Relaxed crystal structures

Ca2(Se2O5)(SeO3) (P-1), relaxed in r2SCAN:
{"group": "P-1", "cell": {"a": 5.52, "b": 8.255, "c": 8.726, "alpha": 92.82, "beta": 95.91, "gamma": 97.34}, "sites": [["Ca", "2i", 0.2079, 0.3392, 0.038], ["Ca", "2i", 0.258, 0.5441, 0.6525], ["Se", "2i", 0.2249, 0.1774, 0.4205], ["Se", "2i", 0.2736, 0.9435, 0.8179], ["Se", "2i", 0.3243, 0.6899, 0.2398], ["O", "2i", 0.005, 0.0223, 0.311], ["O", "2i", 0.0482, 0.3147, 0.4781], ["O", "2i", 0.0484, 0.5733, 0.1789], ["O", "2i", 0.1818, 0.7547, 0.8703], ["O", "2i", 0.2488, 0.0731, 0.963], ["O", "2i", 0.3673, 0.2669, 0.2797], ["O", "2i", 0.4114, 0.6266, 0.4159], ["O", "2i", 0.4903, 0.4178, 0.86]]}

Ca2Hf3O8 (C2/m), relaxed in r2SCAN:
{"group": "C2/m", "cell": {"a": 11.296, "b": 6.449, "c": 5.38, "beta": 110.96}, "sites": [["Ca", "4i", 0.7204, 0, 0.6522], ["Hf", "2c", 0, 0, 0.5], ["Hf", "4g", 0, 0.2638, 0], ["O", "8j", 0.8901, 0.2192, 0.6031], ["O", "4i", 0.1012, 0, 0.9127], ["O", "4i", 0.6039, 0, 0.9343]]}

Mg2Hf3O8 (P4332), relaxed in r2SCAN:
{"group": "P4_332", "cell": {"a": 8.737}, "sites": [["Mg", "8c", -0.0168, -0.0168, -0.0168], ["Hf", "12d", 0.125, 0.3511, 0.8989], ["O", "8c", 0.3998, 0.3998, 0.3998], ["O", "24e", 0.1251, 0.1409, 0.3894]]}
